Relaxed structures: C2/c Ta2O5(110) on P-4m2 AlInP2(100) [zincblende (110)]

3 cells of Ta2O5(110) on 5 of AlInP2(100), with [1-10] along [011]; the film is strained by +3.7% and −0.3% in the plane and −1.7% along its normal. The learned potential PET-MAD placed the film on the substrate, for up to three pairs of terminations. DFT then relaxed up to 6 Å on each side of the interface, with the rest of the substrate held and the rest of the film rigid, and the same atoms of each slab alone.

The interface (25 Al, 25 In, 120 O, 50 P and 48 Ta atoms), relaxed in r2SCAN+rVV10:
268
Lattice="3.9996 5.688 0 -11.9988 11.3759 0 0 0 50.4" pbc="T T F"
P -2.005 3.938 6.557
P 1.995 3.938 6.557
P -10.004 9.625 6.557
P -6.004 9.625 6.557
P -2.005 9.625 6.557
In -4.005 5.266 7.139
In -0.006 5.266 7.139
In -8.005 10.954 7.139
In -4.005 10.954 7.139
In -8.005 16.642 7.139
Al -1.999 2.82 8.646
Al -5.999 8.508 8.646
Al -1.999 8.508 8.646
Al -9.998 14.196 8.646
Al -5.999 14.196 8.646
P 0 1.528 8.695
P -4 7.216 8.695
P 0 7.216 8.695
P -8 12.904 8.695
P -4 12.904 8.695
P -1.998 4.105 10.688
P 2.001 4.105 10.688
In -3.997 5.67 10.735
In 0.002 5.67 10.735
P -9.998 9.793 10.688
P -5.998 9.793 10.688
P -1.998 9.793 10.688
In -7.997 11.358 10.735
In -3.997 11.358 10.735
In -7.997 17.046 10.735
P 0 1.55 12.703
Al -2 2.844 12.703
Al 2 2.844 12.703
P -4 7.238 12.703
P 0 7.238 12.703
Al -5.999 8.532 12.703
Al -2 8.532 12.703
P -7.999 12.925 12.703
P -4 12.925 12.703
Al -5.999 14.22 12.703
In 0 0 14.703
P -2 4.138 14.703
P 2 4.138 14.703
In -4 5.688 14.703
In 0 5.688 14.703
P -9.999 9.826 14.703
P -5.999 9.826 14.703
P -2 9.826 14.703
In -7.999 11.376 14.703
In -4 11.376 14.703
P 0 1.55 16.703
Al -2 2.844 16.703
Al 2 2.844 16.703
P -4 7.238 16.703
P 0 7.238 16.703
Al -5.999 8.532 16.703
Al -2 8.532 16.703
P -7.999 12.925 16.703
P -4 12.925 16.703
Al -5.999 14.22 16.703
In 0 0 18.703
P -2 4.138 18.703
P 2 4.138 18.703
In -4 5.688 18.703
In 0 5.688 18.703
P -9.999 9.826 18.703
P -5.999 9.826 18.703
P -2 9.826 18.703
In -7.999 11.376 18.703
In -4 11.376 18.703
Al -2.008 2.818 20.639
P -0.004 1.5 20.723
Al 1.946 2.86 20.684
P -4.007 7.24 20.692
P -0.02 7.248 20.683
Al -5.984 8.535 20.674
Al -2.016 8.548 20.692
P -8.028 12.933 20.747
P -4.016 12.962 20.716
Al -6.015 14.232 20.742
P -1.974 4.169 22.525
P 1.885 4.269 22.613
P -2.044 9.891 22.643
In -3.975 5.67 22.702
P -5.971 9.885 22.677
In -8.031 11.313 22.7
In 3.985 5.681 22.791
In -0.147 5.878 22.833
P -10.014 9.793 22.833
In -3.978 11.466 22.757
Al 1.71 2.583 24.175
Al -5.868 8.175 24.266
Al -2.065 2.701 24.356
P -8.091 13.058 24.633
Al -2.162 8.651 24.669
P -3.951 7.042 24.805
P -0.131 7.409 24.79
P -0.097 1.38 24.878
P -3.962 12.947 24.909
Al -6.055 14.275 24.907
O -1.79 3.809 25.706
O -2.634 9.94 25.888
O -6.61 14.776 26.62
Ta -2.728 11.536 26.845
O -0.054 5.629 27.086
O -5.654 7.442 27.056
O -8.806 11.241 27.137
Ta -8.149 12.962 27.103
Ta -1.314 4.279 27.358
O -9.553 13.868 27.778
O -0.445 8.251 27.916
O -5.879 9.993 27.898
O -11.256 11.848 27.893
O -4.146 11.82 27.935
O -2.908 4.708 28.15
Ta -10.194 10.248 28.124
O -0.36 2.967 28.309
O -1.637 10.802 28.354
O -6.754 12.688 28.375
Ta -5.034 8.396 28.523
Ta 0.421 6.671 28.601
O 1.954 5.596 28.968
O -3.433 7.43 28.961
O -8.849 9.206 29.006
Ta 0.95 1.851 29.178
Ta -0.447 9.685 29.197
Ta -5.681 11.394 29.23
O -7.604 15.524 29.444
O -0.958 6.028 29.636
O -6.328 7.872 29.702
O 1.106 8.119 29.838
O -4.307 9.89 29.843
O -9.6 11.825 29.795
O 1.874 3.213 30.348
O -0.354 1.167 30.417
Ta 2.915 4.772 30.437
O -1.756 8.802 30.404
O -7.089 10.644 30.361
Ta -2.555 6.747 30.549
O -4.813 12.641 30.518
O -3.555 5.186 30.589
Ta -7.906 8.592 30.558
O -0.934 3.817 31.433
O -2.279 11.429 31.419
O -7.612 13.318 31.417
Ta -1.983 2.211 31.548
Ta -3.308 9.832 31.53
Ta -8.669 11.72 31.491
O 1.367 5.844 31.582
O -3.958 7.764 31.619
O -9.295 9.645 31.617
O -1.387 6.589 32.226
O -6.72 8.485 32.226
O -8.053 16.069 32.226
O 0.549 8.395 32.521
O -4.784 10.291 32.521
O -10.117 12.187 32.521
Ta -0.056 4.957 32.68
Ta -5.389 6.853 32.68
Ta -6.722 14.437 32.68
O -0.838 1.593 32.992
O -2.172 9.177 32.992
O -7.505 11.073 32.992
O 1.115 3.767 33.451
O -4.218 5.663 33.451
O -5.551 13.246 33.451
Ta -1.004 7.987 33.765
Ta -6.337 9.883 33.765
Ta -11.67 11.779 33.765
O -1.607 4.549 33.928
O -2.94 12.133 33.928
O -8.273 14.029 33.928
O 0.328 6.353 34.22
O -5.005 8.249 34.22
O -10.338 10.145 34.22
O 2.913 5.185 34.828
O -2.42 7.081 34.828
O -7.753 8.977 34.828
Ta -3.04 5.064 34.944
Ta -4.373 12.648 34.944
Ta -9.706 14.544 34.944
O -0.105 9.136 35.012
O -5.438 11.032 35.012
O -10.771 12.928 35.012
O -1.602 2.158 35.863
Ta 1.328 6.235 35.931
Ta -4.004 8.13 35.931
O -2.935 9.742 35.863
Ta -9.337 10.026 35.931
O -8.268 11.638 35.863
O 0.708 4.216 36.048
O -4.625 6.112 36.048
O -5.958 13.696 36.048
O -2.039 4.942 36.656
O -3.372 12.526 36.656
O -8.704 14.422 36.656
O -0.103 6.748 36.951
O -5.435 8.644 36.951
O -10.768 10.54 36.951
Ta -0.707 3.31 37.11
Ta -2.04 10.893 37.11
Ta -7.373 12.789 37.11
O 2.51 5.634 37.422
O -2.823 7.53 37.422
O -8.156 9.426 37.422
O 0.463 2.119 37.881
O -0.87 9.704 37.881
O -6.203 11.6 37.881
Ta -1.656 6.34 38.195
Ta -6.989 8.236 38.195
Ta -8.322 15.82 38.195
O -2.258 2.902 38.358
O -3.591 10.486 38.358
O -8.924 12.382 38.358
O -0.324 4.706 38.65
O -5.657 6.602 38.65
O -6.99 14.185 38.65
O 2.25 3.545 39.285
O -3.083 5.441 39.285
Ta 0.292 9.107 39.332
Ta -5.041 11.003 39.332
Ta -10.374 12.899 39.332
O -4.416 13.025 39.285
O -0.762 7.497 39.405
O -6.095 9.393 39.405
O -11.428 11.289 39.405
O 1.676 6.177 40.292
O -3.657 8.073 40.292
O -8.99 9.969 40.292
O 0.021 2.549 40.409
Ta 0.709 4.58 40.429
Ta -4.624 6.476 40.429
O -1.312 10.133 40.409
O -6.644 12.029 40.409
Ta -5.957 14.06 40.429
O -2.792 3.208 41.081
O -4.126 10.792 41.081
O -9.458 12.688 41.081
O -0.793 5.066 41.443
O -6.126 6.962 41.443
O -7.459 14.546 41.443
Ta -1.363 1.771 41.491
Ta -2.697 9.355 41.491
Ta -8.03 11.251 41.491
O 1.801 3.802 41.921
O -3.532 5.698 41.921
O -4.865 13.282 41.921
O -0.125 0.368 42
O -1.458 7.952 42
O -6.791 9.848 42
Ta -2.253 4.58 42.744
Ta -3.587 12.164 42.744
Ta -8.919 14.06 42.744
O 1.204 6.621 42.782
O -4.129 8.517 42.782
O -9.462 10.413 42.782
O -1.111 2.966 42.934
O -2.445 10.55 42.934
O -7.777 12.446 42.934
Ta -0.322 7.398 43.318
Ta -5.655 9.294 43.318
Ta -10.988 11.19 43.318
O 0.405 9.081 43.82
O -4.928 10.977 43.82
O -10.261 12.873 43.82
O -1.446 5.918 43.953
O -6.779 7.814 43.953
O -8.112 15.398 43.953

The strained slab of C2/c Ta2O5(110) alone (120 O and 48 Ta atoms), relaxed in r2SCAN+rVV10:
168
Lattice="3.9996 5.688 0 -11.9988 11.3759 0 0 0 30.24" pbc="T T F"
O -0.32 5.414 6.606
O -5.652 7.31 6.606
O -6.986 14.894 6.606
O -2.182 2.229 6.73
O -3.515 9.813 6.73
O -8.848 11.709 6.73
Ta -1.442 3.913 7.222
Ta -2.776 11.497 7.222
Ta -8.108 13.393 7.222
O -0.65 8.374 7.613
O -5.983 10.27 7.613
O -11.315 12.166 7.613
O -2.955 4.695 7.781
Ta 0.48 6.746 7.802
Ta -4.853 8.642 7.802
Ta -10.186 10.538 7.802
O -4.288 12.279 7.781
O -9.621 14.175 7.781
O -0.309 3.37 8.548
O -1.642 10.954 8.548
O -6.975 12.85 8.548
O 1.754 5.634 8.648
O -3.579 7.53 8.648
O -8.912 9.426 8.648
Ta 0.935 1.973 9.073
O -0.986 6.281 9.11
O -6.319 8.177 9.11
Ta -0.398 9.557 9.073
Ta -5.731 11.453 9.073
O -7.652 15.761 9.11
O 1.026 8.124 9.475
O -4.307 10.02 9.475
O -9.64 11.916 9.475
Ta 2.849 4.865 10.14
Ta -2.484 6.761 10.14
Ta -7.817 8.657 10.14
O -0.457 1.205 10.15
O -1.79 8.789 10.151
O -7.123 10.685 10.15
O 1.889 3.258 10.268
O -3.443 5.154 10.268
O -4.777 12.738 10.268
O -1.003 3.847 11.14
O -2.336 11.431 11.14
O -7.669 13.327 11.14
Ta -2.055 2.235 11.221
Ta -3.388 9.819 11.221
Ta -8.721 11.715 11.221
O 1.315 5.899 11.274
O -4.018 7.795 11.274
O -9.35 9.691 11.274
O -1.442 6.63 11.906
O -6.774 8.526 11.906
O -8.108 16.11 11.906
O 0.494 8.435 12.201
O -4.839 10.331 12.201
O -10.171 12.227 12.201
Ta -0.11 4.997 12.36
Ta -5.443 6.893 12.36
Ta -6.777 14.477 12.36
O -0.893 1.634 12.672
O -2.226 9.217 12.672
O -7.559 11.114 12.672
O 1.06 3.807 13.131
O -4.273 5.703 13.131
O -5.606 13.287 13.131
Ta 0.274 0.444 13.445
Ta -1.059 8.028 13.445
Ta -6.392 9.924 13.445
O -1.661 4.589 13.608
O -2.995 12.173 13.608
O -8.327 14.069 13.608
O 0.273 6.393 13.9
O -5.06 8.289 13.9
O -10.393 10.185 13.9
O 2.858 5.225 14.508
O -2.474 7.121 14.508
O -7.807 9.017 14.508
Ta 2.238 3.208 14.624
Ta -3.095 5.104 14.624
Ta -4.428 12.688 14.624
O -0.16 9.176 14.692
O -5.493 11.072 14.692
O -10.826 12.968 14.692
O -1.657 2.199 15.543
O -2.99 9.783 15.543
O -8.323 11.679 15.543
Ta 1.274 6.275 15.612
Ta -4.059 8.171 15.612
Ta -9.392 10.067 15.612
O 0.653 4.257 15.728
O -4.68 6.153 15.728
O -6.013 13.737 15.728
O -2.093 4.983 16.336
O -3.426 12.567 16.336
O -8.759 14.463 16.336
O -0.157 6.788 16.631
O -5.49 8.684 16.631
O -10.823 10.58 16.631
Ta -0.762 3.35 16.79
Ta -2.095 10.934 16.79
Ta -7.428 12.83 16.79
O 2.455 5.675 17.102
O -2.878 7.571 17.102
O -8.211 9.466 17.102
O 0.408 2.16 17.561
O -0.925 9.744 17.561
O -6.258 11.64 17.561
Ta -1.711 6.381 17.875
Ta -7.044 8.277 17.875
Ta -8.377 15.861 17.875
O -2.313 2.942 18.038
O -3.646 10.526 18.038
O -8.979 12.422 18.038
O -0.379 4.746 18.33
O -5.712 6.642 18.33
O -7.045 14.226 18.33
O 2.195 3.586 18.965
O -3.137 5.482 18.965
Ta 0.237 9.148 19.012
Ta -5.096 11.044 19.012
Ta -10.429 12.94 19.012
O -4.471 13.066 18.965
O -0.817 7.537 19.085
O -6.15 9.433 19.085
O -11.483 11.329 19.085
O 1.621 6.218 19.972
O -3.712 8.114 19.972
O -9.045 10.01 19.972
O -0.033 2.589 20.089
Ta 0.654 4.62 20.11
Ta -4.679 6.516 20.11
O -1.367 10.173 20.089
O -6.699 12.069 20.089
Ta -6.012 14.101 20.11
O -2.847 3.249 20.762
O -4.18 10.833 20.762
O -9.513 12.729 20.762
O -0.848 5.107 21.123
O -6.181 7.003 21.123
O -7.514 14.587 21.123
Ta -1.418 1.812 21.171
Ta -2.752 9.395 21.171
Ta -8.084 11.291 21.171
O 1.746 3.842 21.602
O -3.587 5.739 21.602
O -4.92 13.322 21.602
O -0.18 0.409 21.68
O -1.513 7.993 21.68
O -6.846 9.889 21.68
Ta -2.308 4.62 22.424
Ta -3.641 12.204 22.424
Ta -8.974 14.1 22.424
O 1.149 6.662 22.462
O -4.184 8.557 22.462
O -9.516 10.453 22.462
O -1.166 3.007 22.614
O -2.499 10.591 22.614
O -7.832 12.487 22.614
Ta -0.377 7.439 22.998
Ta -5.71 9.335 22.998
Ta -11.042 11.23 22.998
O 0.35 9.122 23.5
O -4.983 11.018 23.5
O -10.316 12.914 23.5
O -1.501 5.958 23.633
O -6.833 7.854 23.633
O -8.167 15.438 23.633

The interface (25 Al, 25 In, 120 O, 50 P and 48 Ta atoms), relaxed in r2SCAN+rVV10:
268
Lattice="3.9996 5.688 0 -11.9988 11.3759 0 0 0 51.2" pbc="T T F"
P -0.003 1.447 6.814
P -4.002 7.135 6.814
P -0.003 7.135 6.814
P -8.002 12.823 6.814
P -4.002 12.823 6.814
Al -2.002 2.474 7.488
Al -6.002 8.162 7.488
Al -2.002 8.162 7.488
Al -10.001 13.849 7.488
Al -6.002 13.849 7.488
In 0.002 0.021 8.939
In -3.998 5.709 8.939
In 0.002 5.709 8.939
In -7.998 11.397 8.939
In -3.998 11.397 8.939
P -2 4.163 9.106
P 2 4.163 9.106
P -9.999 9.851 9.106
P -5.999 9.851 9.106
P -2 9.851 9.106
P 0.001 1.526 11.026
P -3.999 7.214 11.026
P 0.001 7.214 11.026
P -7.998 12.902 11.026
P -3.999 12.902 11.026
Al -1.998 2.829 11.083
Al -5.998 8.517 11.083
Al -1.998 8.517 11.083
Al -9.998 14.204 11.083
Al -5.998 14.204 11.083
In 0 0 13.055
P -2 4.138 13.055
P 2 4.138 13.055
In -4 5.688 13.055
In 0 5.688 13.055
P -9.999 9.826 13.055
P -5.999 9.826 13.055
P -2 9.826 13.055
In -7.999 11.376 13.055
In -4 11.376 13.055
P 0 1.55 15.055
Al -2 2.844 15.055
Al 2 2.844 15.055
P -4 7.238 15.055
P 0 7.238 15.055
Al -5.999 8.532 15.055
Al -2 8.532 15.055
P -7.999 12.925 15.055
P -4 12.925 15.055
Al -5.999 14.22 15.055
In 0 0 17.055
P -2 4.138 17.055
P 2 4.138 17.055
In -4 5.688 17.055
In 0 5.688 17.055
P -9.999 9.826 17.055
P -5.999 9.826 17.055
P -2 9.826 17.055
In -7.999 11.376 17.055
In -4 11.376 17.055
P 0 1.55 19.054
Al -2 2.844 19.054
Al 2 2.844 19.054
P -4 7.238 19.054
P 0 7.238 19.054
Al -5.999 8.532 19.054
Al -2 8.532 19.054
P -7.999 12.925 19.054
P -4 12.925 19.054
Al -5.999 14.22 19.054
P -5.983 9.816 21.031
P -10.042 9.872 20.959
In -8.006 11.344 20.989
In -3.97 11.348 21.015
P -2.004 4.114 21.104
P 1.965 4.137 21.072
In -3.977 5.701 21.102
In -0.018 5.719 21.118
In 3.949 5.725 21.081
P -1.966 9.796 21.107
P -8 12.912 22.928
P -3.988 13.013 22.937
Al -6.041 14.24 22.908
Al -2.047 2.834 23.137
P -3.967 7.274 23.14
Al -5.961 8.594 23.078
Al -9.986 14.203 23.089
P -0.032 1.557 23.163
P -0.019 7.207 23.243
Al -1.985 8.553 23.167
In -7.989 11.052 24.596
In -4.249 11.209 24.583
In -7.938 16.622 24.713
P -9.922 9.576 24.943
In 0.135 5.327 24.988
P -2.075 9.985 25.102
P 2.082 3.833 25.216
P -2.084 4.126 25.154
In -4.088 5.778 25.171
P -6.009 9.632 25.156
O -8.149 12.186 26.35
O -5.204 6.437 27.212
O -0.164 4.922 27.351
O 1.87 7.15 27.409
O -6.712 14.549 27.51
Ta -1.45 3.221 27.564
O -3.312 8.723 27.584
Ta -2.538 10.439 27.634
Ta -7.819 13.075 27.85
O -4.006 11.331 28.171
O -5.775 9.363 28.333
O -10.974 11.43 28.341
O -0.498 7.663 28.408
O -2.779 3.966 28.458
Ta 0.621 6.071 28.637
Ta -4.691 7.73 28.564
O -9.448 13.537 28.562
O -0.129 2.658 28.848
O -6.775 11.956 28.918
Ta -10.129 9.826 29.056
O -1.422 10.2 29.106
O 1.975 4.935 29.428
O -8.611 8.762 29.404
O -3.383 6.71 29.475
Ta -5.524 10.687 29.653
Ta -10.943 12.839 29.659
Ta -0.243 8.889 29.84
O -6.12 7.368 29.9
O -0.779 5.569 29.952
O -7.508 14.883 30.091
O -4.111 9.314 30.242
O 1.215 7.452 30.26
O -9.446 11.292 30.278
O -0.276 0.592 30.834
O -4.593 12.062 30.807
Ta -2.3 6.05 30.939
Ta -7.587 7.947 30.893
O -1.613 8.109 30.91
O -6.879 10.027 30.855
Ta 2.893 4.247 30.989
O -3.261 4.435 31.036
O -10.066 14.03 31.03
O -0.784 3.229 31.856
O -2.13 10.771 31.893
O -7.455 12.67 31.886
Ta 2.167 7.324 31.969
O -9.153 9.023 32.026
Ta -3.201 9.164 31.957
Ta -8.5 11.066 31.998
O 1.52 5.262 32.069
O -3.816 7.123 32.062
O -1.238 5.97 32.672
O -6.571 7.866 32.672
O -7.904 15.45 32.672
O 0.698 7.775 32.967
O -4.635 9.671 32.967
O -9.968 11.567 32.967
Ta 0.093 4.337 33.126
Ta -5.24 6.233 33.126
Ta -6.573 13.817 33.126
O -0.69 0.973 33.438
O -2.023 8.557 33.438
O -7.356 10.453 33.438
O 1.264 3.147 33.897
O -4.069 5.043 33.897
O -5.402 12.627 33.897
Ta -0.856 7.368 34.211
Ta -6.189 9.264 34.211
Ta -11.521 11.16 34.211
O -1.458 3.929 34.374
O -2.791 11.513 34.374
O -8.124 13.409 34.374
O 0.476 5.733 34.666
O -4.857 7.629 34.666
O -6.19 15.213 34.666
O 3.062 4.565 35.274
O -2.271 6.461 35.274
O -7.604 8.357 35.274
Ta -2.892 4.444 35.39
Ta -4.225 12.028 35.39
Ta -9.558 13.924 35.39
O 0.043 8.516 35.459
O -5.29 10.412 35.459
O -10.622 12.308 35.459
O -1.453 1.539 36.309
O -2.786 9.123 36.309
O -8.119 11.018 36.309
Ta 1.477 5.615 36.378
Ta -3.856 7.511 36.378
Ta -9.189 9.407 36.378
O 0.857 3.597 36.494
O -4.476 5.493 36.494
O -5.809 13.077 36.494
O -1.89 4.323 37.102
O -3.223 11.907 37.102
O -8.556 13.803 37.102
O 0.046 6.128 37.398
O -5.287 8.024 37.398
O -6.62 15.608 37.398
Ta -0.559 2.69 37.556
Ta -1.892 10.274 37.556
Ta -7.225 12.17 37.556
O 2.658 5.014 37.868
O -2.675 6.91 37.868
O -8.007 8.806 37.868
O 0.612 1.5 38.328
O -0.721 9.084 38.328
O -6.054 10.98 38.328
Ta -1.507 5.721 38.641
Ta -6.84 7.617 38.641
Ta -8.173 15.201 38.641
O -2.11 2.282 38.804
O -3.443 9.866 38.804
O -8.775 11.762 38.804
O -0.175 4.086 39.096
O -5.508 5.982 39.096
O -6.841 13.566 39.096
O -2.934 4.822 39.731
O -4.267 12.406 39.731
O -9.6 14.302 39.731
Ta 0.44 8.488 39.779
Ta -4.892 10.383 39.779
Ta -10.225 12.279 39.779
O -0.614 6.877 39.851
O -5.946 8.773 39.851
O -7.28 16.357 39.851
O 1.825 5.558 40.739
O -3.508 7.454 40.739
O -8.841 9.35 40.739
O 0.17 1.929 40.855
Ta 0.857 3.961 40.876
Ta -4.476 5.856 40.876
O -1.163 9.513 40.855
O -6.496 11.409 40.855
Ta -5.809 13.44 40.876
O -2.644 2.589 41.528
O -3.977 10.173 41.528
O -9.31 12.069 41.528
Ta -1.215 1.151 41.937
O -0.644 4.447 41.89
O -5.977 6.343 41.89
Ta -2.548 8.735 41.937
Ta -7.881 10.631 41.937
O -7.31 13.927 41.89
O 1.95 3.183 42.368
O -3.383 5.079 42.368
O -1.31 7.332 42.446
O -6.642 9.229 42.446
O -4.717 12.662 42.368
O -7.976 16.812 42.446
Ta -2.105 3.96 43.191
O 1.353 6.001 43.229
O -3.98 7.897 43.229
O -9.313 9.793 43.229
Ta -3.438 11.544 43.191
Ta -8.771 13.44 43.191
O -0.963 2.347 43.38
O -2.296 9.931 43.38
O -7.629 11.827 43.38
Ta -0.173 6.779 43.764
Ta -5.506 8.674 43.764
Ta -10.839 10.57 43.764
O 0.554 8.462 44.267
O -4.779 10.358 44.267
O -10.112 12.254 44.267
O -1.297 5.298 44.399
O -6.63 7.194 44.399
O -7.963 14.778 44.399
